Relaxed crystal structures

HgIn4As4Se (R3m), relaxed in r2SCAN+rVV10:
{"group": "R3m", "cell": {"a": 4.304, "c": 52.931}, "sites": [["Hg", "3a", 0, 0, 0], ["In", "3a", 0, 0, 0.1972], ["In", "3a", 0, 0, 0.3978], ["In", "3a", 0, 0, 0.5965], ["In", "3a", 0, 0, 0.7975], ["As", "3a", 0, 0, 0.0483], ["As", "3a", 0, 0, 0.2471], ["As", "3a", 0, 0, 0.4477], ["As", "3a", 0, 0, 0.8474], ["Se", "3a", 0, 0, 0.6458]]}

CuIn2AsTe2 (Cm), relaxed in r2SCAN+rVV10:
{"group": "Cm", "cell": {"a": 14.481, "b": 4.352, "c": 6.176, "beta": 115.21}, "sites": [["Cu", "2a", 0, 0, 0], ["In", "2a", 0.3475, 0, 0.3198], ["In", "2a", 0.6854, 0, 0.7151], ["Te", "2a", 0.5067, 0, 0.7883], ["As", "2a", 0.8581, 0, 0.0932], ["Te", "2a", 0.1653, 0, 0.3998]]}
